Relaxed structures from a DFT study of Ga on As's site at the Ga core of the 90° Shockley partial in GaAs (F-43m)

They can include metastable forms and reference structures, such as a clean host or a free molecule. Learned potentials proposed many of the starting structures, and made any amorphous part.

The defect in the dipole's cell (As287Ga289, charge -2), relaxed in r2SCAN:
576
Lattice="19.6274 -19.6999 0.0151 21.968 19.6999 -0.0305 0 0 16.0337" pbc="T T T"
As 20.463 -16.826 0.048
Ga 22.749 -15.992 0.041
As 15.687 -13.544 0.029
As 22.635 -13.534 0.022
Ga 18.005 -12.718 0.026
Ga 24.91 -12.663 0.008
As 10.983 -10.264 0.031
As 17.972 -10.257 0.014
Ga 13.319 -9.435 0.008
Ga 20.288 -9.436 0.007
Ga 8.64 -6.08 0.03
As 36.242 -3.781 -0.008
As 8.627 -3.613 0.04
Ga 3.854 -2.868 0.046
As 38.264 -0.435 0.004
Ga 13.543 0.514 0.005
As 35.459 2.815 0.024
As 7.639 2.942 0.013
Ga 30.602 3.6 0.042
Ga 37.77 3.696 0.017
As 30.603 6.092 0.014
As 23.575 6.164 -0.013
Ga 32.943 6.945 0.006
Ga 18.968 6.971 -0.015
Ga 25.913 6.976 -0.007
As 19.011 9.426 -0.006
As 25.957 9.441 -0.002
Ga 14.439 10.225 0.003
Ga 21.316 10.255 -0.006
Ga 28.287 10.27 0.009
As 14.414 12.658 0.037
As 21.294 12.71 0.003
As 28.284 12.742 0.005
Ga 16.7 13.483 -0.012
Ga 23.6 13.539 0.003
As 23.512 15.995 0.011
Ga 18.869 16.8 0.002
As 3.538 -0.413 0.136
Ga 1.2 0.42 0.09
Ga 31.891 -3.007 0.151
Ga 8.268 0.538 0.162
As 32.454 -0.62 0.624
Ga 10.966 0.649 1.689
As 34.703 -0.605 1.788
As 12.265 -3.66 1.911
As 28.754 -0.465 1.885
As 14.951 -0.381 1.907
Ga 24.299 0.426 1.912
As 16.997 -16.827 2.045
Ga 19.298 -15.994 2.045
As 19.177 -13.539 2.029
As 26.047 -13.477 2.004
Ga 14.473 -12.765 2.032
Ga 21.479 -12.716 2.022
As 14.469 -10.282 2.021
As 21.441 -10.26 2.009
As 28.306 -10.231 1.983
Ga 30.62 -9.49 1.986
Ga 9.819 -9.405 2.038
Ga 16.8 -9.446 2.02
Ga 23.74 -9.425 2.004
As 30.609 -7.069 1.986
As 16.839 -6.976 2.014
As 23.767 -6.974 1.993
As 9.837 -6.916 2.031
Ga 19.172 -6.157 2.002
Ga 26.072 -6.159 1.983
Ga 12.196 -6.115 1.981
As 19.291 -3.696 1.997
As 26.161 -3.706 1.97
Ga 35.113 -3.02 2.01
Ga 21.626 -2.86 1.979
Ga 28.471 -2.921 1.972
Ga 14.644 -2.834 1.973
As 21.936 -0.41 1.962
Ga 17.313 0.407 1.952
Ga 39.297 0.418 2.027
As 4.264 2.874 2.03
As 17.657 2.856 1.975
As 24.622 2.871 1.966
As 10.894 3.061 1.969
Ga 34.158 3.552 2.016
Ga 19.977 3.692 1.978
Ga 27.008 3.656 1.975
Ga 6.501 3.788 2.001
Ga 13.2 3.791 1.969
As 27.085 6.13 1.988
As 34.102 6.059 2.005
As 13.255 6.22 1.986
As 20.105 6.151 1.989
Ga 29.437 6.934 2.024
Ga 8.7 7.043 1.95
Ga 15.559 6.98 1.991
Ga 22.423 6.983 1.992
As 15.578 9.417 2.005
As 22.472 9.442 2.001
As 29.464 9.422 2.012
Ga 17.868 10.247 2.001
Ga 24.793 10.271 2.002
As 17.833 12.695 2.009
As 24.782 12.734 2.009
Ga 20.123 13.525 2.005
Ga 27.106 13.576 2.011
As 20.019 15.977 2.009
Ga 22.304 16.813 2.007
As 21.996 19.271 2.023
Ga 32.9 -6.297 2.083
As 5.077 -3.658 2.051
Ga 7.41 -2.779 2.058
Ga 4.745 0.432 2.101
As 31.703 2.76 2.097
As 32.863 -3.876 2.177
As 7.158 -0.308 2.215
Ga 31.027 0.369 2.324
As 11.688 -0.393 3.786
Ga 11.166 -2.814 3.933
As 25.332 -0.42 3.946
Ga 27.651 0.382 3.885
As 20.452 -16.832 4.048
Ga 22.739 -15.999 4.047
As 15.678 -13.561 4.033
As 22.622 -13.546 4.028
Ga 17.998 -12.732 4.029
Ga 24.905 -12.707 4.024
As 10.984 -10.279 4.036
As 17.972 -10.271 4.018
As 24.862 -10.263 4.009
Ga 27.155 -9.459 3.993
Ga 13.313 -9.425 4.027
Ga 20.287 -9.446 4.012
As 20.323 -6.987 4
As 27.153 -7.03 3.989
As 13.339 -6.945 4.011
Ga 29.466 -6.321 3.988
Ga 22.634 -6.151 3.993
Ga 15.681 -6.121 4.014
Ga 8.681 -6.028 4.042
As 29.455 -3.911 3.963
As 22.746 -3.696 3.979
As 15.773 -3.648 4.012
Ga 3.813 -2.876 4.037
Ga 18.143 -2.854 3.997
Ga 25.06 -2.87 3.968
As 3.49 -0.418 4.039
As 18.413 -0.402 3.994
As 38.091 -0.435 3.967
Ga 1.154 0.411 4.035
Ga 14.006 0.412 4
Ga 20.79 0.419 3.971
Ga 35.691 0.391 3.983
As 28.143 2.816 4.001
As 35.416 2.842 4.014
As 14.264 2.876 3.963
As 21.12 2.868 3.975
As 7.559 3.011 4.033
Ga 16.564 3.689 3.988
Ga 23.466 3.695 3.974
Ga 37.754 3.678 4.006
Ga 9.809 3.882 4.006
As 16.669 6.144 3.997
As 23.585 6.158 3.988
As 9.827 6.293 3.967
Ga 32.942 6.926 4.018
Ga 12.135 7.026 3.992
Ga 18.971 6.971 3.996
Ga 25.923 6.976 3.992
As 12.132 9.45 3.992
As 19.007 9.425 4.004
As 25.97 9.447 4.001
Ga 14.442 10.204 4.018
Ga 21.309 10.255 4.004
Ga 28.304 10.286 4.012
As 21.279 12.71 4.011
As 28.314 12.771 4.012
Ga 16.685 13.506 4.02
Ga 23.584 13.533 4.008
As 23.48 15.988 4.011
Ga 18.848 16.814 4.006
As 36.221 -3.747 4.054
As 8.697 -3.52 4.055
Ga 30.57 3.607 4.095
As 30.592 6.093 4.054
As 14.423 12.626 4.053
Ga 31.678 -3.042 4.168
Ga 8.07 0.623 4.354
As 31.145 -0.639 4.587
Ga 10.268 0.623 5.449
As 28.866 -0.632 5.739
As 10.931 2.951 5.937
As 16.961 -16.84 6.048
Ga 19.27 -16.013 6.047
As 19.161 -13.554 6.037
As 26.036 -13.494 6.042
Ga 14.511 -12.732 6.042
Ga 21.464 -12.73 6.032
As 14.493 -10.265 6.024
As 21.428 -10.273 6.019
As 28.298 -10.233 6.003
Ga 30.609 -9.474 6.013
Ga 9.823 -9.415 6.042
Ga 16.817 -9.437 6.02
Ga 23.724 -9.437 6.009
As 30.597 -7.053 6.015
As 16.856 -6.974 6.003
As 23.746 -6.989 6
As 9.834 -6.922 6.044
Ga 19.185 -6.155 6.002
Ga 26.049 -6.191 5.993
Ga 12.18 -6.078 6.021
As 5.013 -3.709 6.037
As 19.307 -3.697 5.985
As 26.108 -3.747 5.98
As 12.23 -3.588 6.02
Ga 28.412 -3.029 5.95
Ga 21.639 -2.861 5.985
Ga 35.046 -2.9 6.046
Ga 7.315 -2.823 6.043
Ga 14.635 -2.794 6.039
As 21.935 -0.411 5.967
As 34.728 -0.449 6.028
Ga 17.294 0.416 6.035
Ga 24.269 0.432 5.963
Ga 39.238 0.4 6.003
As 4.229 2.872 6.047
As 17.68 2.863 5.992
As 24.604 2.877 5.985
Ga 13.22 3.737 5.979
Ga 19.999 3.689 5.985
Ga 26.974 3.683 5.982
As 20.115 6.149 5.996
As 27.074 6.148 6.003
As 34.155 6.133 6.024
As 13.253 6.181 5.983
Ga 8.69 7.04 5.986
Ga 15.553 6.975 6.006
Ga 22.431 6.974 5.994
Ga 29.424 6.957 6.041
As 15.574 9.414 6.025
As 22.47 9.432 6.004
As 29.459 9.436 6.024
Ga 17.865 10.249 6.009
Ga 24.788 10.25 6.006
As 17.83 12.697 6.022
As 24.759 12.709 6.009
Ga 20.116 13.539 6.012
Ga 27.076 13.536 6.01
As 20.011 15.994 6.016
Ga 22.298 16.823 6.014
As 21.989 19.282 6.008
Ga 32.894 -6.275 6.061
As 32.842 -3.859 6.118
As 6.754 -0.412 6.14
As 14.903 -0.336 6.143
Ga 4.48 0.408 6.094
As 31.888 2.836 6.099
Ga 34.233 3.665 6.056
Ga 6.481 3.765 6.056
Ga 32.395 0.427 6.349
As 10.172 -0.408 7.694
Ga 10.824 -2.798 7.933
As 25.467 -0.417 7.912
Ga 27.879 0.398 7.861
As 15.685 -13.563 8.048
As 22.616 -13.546 8.039
Ga 17.999 -12.729 8.045
Ga 24.89 -12.678 8.03
As 17.972 -10.266 8.028
As 24.86 -10.239 8.017
Ga 13.319 -9.44 8.026
Ga 20.287 -9.441 8.024
Ga 27.156 -9.43 8.002
As 13.361 -6.964 7.998
As 20.322 -6.98 8.012
As 27.164 -7 8.003
Ga 15.705 -6.151 8.009
Ga 29.467 -6.236 8.013
Ga 8.603 -6.13 8.049
Ga 22.635 -6.147 8.007
As 29.483 -3.813 7.989
As 15.83 -3.693 7.993
As 22.753 -3.687 7.995
As 36.2 -3.732 8.046
Ga 18.185 -2.872 7.996
Ga 25.073 -2.858 7.988
As 18.517 -0.426 7.976
As 38.19 -0.43 8.039
Ga 20.837 0.421 7.972
As 28.178 2.843 7.963
As 35.437 2.8 8.045
As 7.629 2.883 8.025
As 21.129 2.871 7.993
As 14.358 3.009 7.998
Ga 23.466 3.703 7.993
Ga 37.745 3.675 8.038
Ga 9.865 3.793 7.955
Ga 16.637 3.762 7.998
As 30.601 6.091 8.04
As 9.834 6.227 7.969
As 16.708 6.196 8.008
As 23.579 6.159 8.003
Ga 32.947 6.931 8.035
Ga 12.134 7 7.986
Ga 19.001 7.004 8.002
Ga 25.914 6.967 8.011
As 12.134 9.428 7.991
As 19.023 9.449 8.011
As 25.95 9.43 8.016
Ga 14.43 10.233 8.027
Ga 28.279 10.249 8.031
Ga 21.323 10.27 8.008
As 21.287 12.722 8.013
As 28.254 12.715 8.023
Ga 16.672 13.526 8.019
Ga 23.591 13.541 8.015
As 23.489 15.994 8.016
Ga 18.839 16.816 8.022
As 20.43 -16.837 8.057
Ga 22.713 -16.003 8.056
As 10.985 -10.274 8.051
As 8.513 -3.672 8.057
Ga 31.75 -2.996 8.119
Ga 3.825 -2.874 8.056
As 3.471 -0.423 8.136
Ga 35.82 0.324 8.107
Ga 1.133 0.405 8.074
Ga 7.895 0.397 8.126
Ga 30.595 3.6 8.076
As 14.399 12.667 8.063
Ga 13.869 0.626 8.231
As 32.219 -0.681 8.441
Ga 11.648 0.618 9.302
As 12.251 -3.586 9.879
As 28.732 -0.476 9.946
Ga 24.31 0.423 9.933
As 10.968 2.939 9.923
As 19.174 -13.546 10.049
As 26.044 -13.497 10.014
Ga 14.474 -12.776 10.05
Ga 21.474 -12.721 10.043
As 14.476 -10.293 10.03
As 21.436 -10.264 10.029
As 28.303 -10.23 9.995
Ga 16.804 -9.451 10.032
Ga 30.617 -9.479 10.004
Ga 23.732 -9.426 10.024
As 30.612 -7.059 10.002
As 16.847 -6.982 10.023
As 23.757 -6.975 10.014
As 9.838 -6.911 10.046
Ga 19.178 -6.158 10.017
Ga 26.06 -6.161 10.006
Ga 12.188 -6.07 9.966
As 19.305 -3.697 10.01
As 26.146 -3.711 9.999
Ga 21.637 -2.856 9.999
Ga 28.453 -2.929 9.993
Ga 14.685 -2.818 9.975
As 15.204 -0.403 10.008
As 21.949 -0.407 9.979
Ga 17.487 0.411 10.007
Ga 39.324 0.406 10.04
As 4.241 2.867 10.04
As 17.707 2.87 10.001
As 24.625 2.871 9.99
Ga 20.009 3.703 10.002
Ga 27.01 3.657 9.997
Ga 6.487 3.76 9.997
Ga 13.208 3.828 9.977
As 34.108 6.04 10.033
As 27.087 6.131 10.01
As 13.269 6.248 10.005
As 20.124 6.159 10.005
Ga 8.693 7.045 9.96
Ga 15.572 7.002 10.011
Ga 22.435 6.989 10.009
As 15.583 9.436 10.024
As 22.475 9.447 10.014
As 29.467 9.421 10.035
Ga 17.872 10.264 10.015
Ga 24.792 10.27 10.019
As 17.835 12.709 10.018
As 24.772 12.731 10.023
Ga 20.125 13.536 10.019
Ga 27.091 13.564 10.033
As 20.023 15.983 10.017
Ga 22.306 16.815 10.023
As 16.988 -16.838 10.065
Ga 19.285 -16.003 10.065
Ga 9.824 -9.404 10.057
Ga 32.89 -6.222 10.096
As 32.861 -3.799 10.143
As 5.044 -3.674 10.067
Ga 7.364 -2.8 10.111
Ga 35.103 -2.832 10.059
As 34.656 -0.446 10.094
Ga 4.668 0.419 10.124
As 31.722 2.729 10.107
Ga 34.183 3.523 10.062
Ga 29.442 6.929 10.052
As 22.026 19.273 10.053
As 7.042 -0.346 10.27
Ga 31.046 0.326 10.275
As 11.761 -0.358 11.592
Ga 11.221 -2.755 11.947
Ga 27.63 0.39 11.915
Ga 35.97 0.376 11.929
Ga 9.838 3.843 11.932
As 9.839 6.27 11.948
As 22.627 -13.548 12.048
Ga 18.008 -12.722 12.049
Ga 24.91 -12.709 12.031
As 17.977 -10.263 12.037
As 24.866 -10.263 12.023
Ga 27.158 -9.453 12.005
Ga 13.314 -9.424 12.02
Ga 20.29 -9.439 12.031
As 20.324 -6.982 12.022
As 27.158 -7.025 12.006
As 13.342 -6.944 11.987
Ga 29.47 -6.308 12.002
Ga 15.687 -6.132 12.021
Ga 22.633 -6.147 12.016
As 29.472 -3.899 11.981
As 15.791 -3.667 12.013
As 22.746 -3.693 12.007
As 36.25 -3.739 12.032
Ga 18.159 -2.86 12.01
Ga 25.062 -2.869 12.001
As 25.32 -0.419 11.983
Ga 14.051 0.384 11.993
Ga 20.844 0.422 12.014
As 28.146 2.817 12.022
As 14.273 2.868 11.961
As 21.133 2.874 12.007
As 7.574 2.999 12.019
Ga 16.562 3.688 11.995
Ga 23.473 3.702 11.998
Ga 37.765 3.693 12.034
As 16.678 6.145 12.009
As 23.589 6.165 12.008
Ga 32.946 6.925 12.032
Ga 12.133 7.043 12
Ga 18.977 6.973 12.007
Ga 25.926 6.985 12.01
As 19.013 9.426 12.013
As 12.133 9.466 12.008
As 25.974 9.456 12.018
Ga 14.441 10.232 12.031
Ga 21.314 10.259 12.019
Ga 28.308 10.298 12.03
As 21.286 12.714 12.023
As 28.322 12.784 12.028
Ga 16.697 13.522 12.029
Ga 23.591 13.539 12.027
As 23.491 15.994 12.03
Ga 18.886 16.815 12.034
As 20.457 -16.832 12.07
Ga 22.745 -16.003 12.068
As 15.695 -13.549 12.052
As 10.985 -10.279 12.053
Ga 8.691 -6.006 12.059
As 8.729 -3.497 12.07
Ga 3.826 -2.872 12.071
As 3.543 -0.411 12.124
As 18.499 -0.413 12.054
As 38.297 -0.432 12.073
Ga 1.2 0.415 12.079
As 35.465 2.824 12.059
Ga 30.591 3.569 12.105
As 30.602 6.07 12.076
As 14.426 12.659 12.055
Ga 31.701 -3.027 12.161
Ga 8.131 0.616 12.321
As 31.22 -0.627 12.641
Ga 10.372 0.616 13.325
As 28.902 -0.601 13.746
As 10.915 2.978 13.903
As 26.053 -13.482 14.05
As 14.489 -10.252 14.033
As 21.437 -10.263 14.038
As 28.312 -10.229 14.009
Ga 30.618 -9.457 14.03
Ga 16.816 -9.433 14.037
Ga 23.735 -9.43 14.025
As 16.851 -6.972 14.024
As 23.758 -6.981 14.019
As 30.615 -7.031 14.029
Ga 19.18 -6.155 14.023
Ga 26.064 -6.18 14.012
Ga 12.201 -6.101 14.003
As 19.301 -3.699 14.013
As 26.139 -3.737 14.006
As 12.263 -3.643 14.011
Ga 28.446 -2.994 13.964
Ga 21.633 -2.862 14.011
Ga 35.112 -2.914 14.027
Ga 14.636 -2.838 14.03
As 34.894 -0.453 13.951
As 21.939 -0.413 14.019
Ga 17.302 0.41 14.048
Ga 24.261 0.439 13.997
As 17.658 2.857 14.01
As 24.606 2.883 14.009
Ga 19.983 3.689 14.008
Ga 26.976 3.693 13.997
Ga 6.511 3.78 14.042
Ga 13.195 3.75 13.952
As 20.109 6.149 14.013
As 34.16 6.142 14.042
As 13.256 6.191 13.986
As 27.075 6.156 14.02
Ga 8.711 7.038 13.974
Ga 15.552 6.979 14.01
Ga 22.427 6.979 14.012
Ga 29.427 6.957 14.05
As 15.578 9.419 14.031
As 22.473 9.439 14.021
As 29.462 9.439 14.038
Ga 17.872 10.239 14.019
Ga 24.793 10.264 14.024
As 17.848 12.683 14.021
As 24.777 12.726 14.028
Ga 20.134 13.529 14.033
Ga 27.099 13.565 14.031
As 20.041 15.979 14.037
Ga 22.325 16.819 14.044
As 16.993 -16.829 14.076
Ga 19.294 -15.998 14.074
As 19.176 -13.541 14.057
Ga 14.514 -12.719 14.051
Ga 21.478 -12.72 14.051
Ga 9.822 -9.403 14.055
As 9.844 -6.913 14.055
Ga 32.914 -6.256 14.075
As 32.887 -3.828 14.122
As 5.063 -3.674 14.062
Ga 7.389 -2.794 14.085
As 14.916 -0.381 14.124
Ga 39.391 0.425 14.054
As 31.93 2.803 14.128
As 4.263 2.875 14.065
Ga 34.266 3.676 14.055
As 22.091 19.283 14.072
Ga 4.628 0.421 14.166
As 6.968 -0.36 14.26
Ga 32.628 0.415 14.351
Ga 10.913 -0.364 15.52
As 25.465 -0.414 15.93
Ga 27.867 0.409 15.851
Ga 9.866 3.841 15.933
As 24.882 -10.221 16.031
Ga 27.184 -9.413 16.014
As 13.356 -6.967 16.015
As 20.321 -6.977 16.032
As 27.205 -6.97 16.017
Ga 15.697 -6.151 16.032
Ga 29.514 -6.183 16.027
Ga 22.637 -6.148 16.024
As 15.811 -3.693 16.02
As 22.754 -3.689 16.014
As 29.571 -3.731 16.009
Ga 18.163 -2.878 16.018
Ga 25.075 -2.855 15.999
Ga 11.005 -2.737 15.989
As 18.472 -0.428 16.016
Ga 20.803 0.422 16.006
Ga 35.949 0.371 15.956
As 28.182 2.85 15.974
As 14.226 2.908 15.99
As 21.115 2.87 16.012
Ga 16.542 3.69 16.009
Ga 23.457 3.707 16.01
As 16.665 6.144 16.016
As 9.847 6.261 15.978
Ga 12.149 7.007 15.994
As 12.142 9.433 16.006
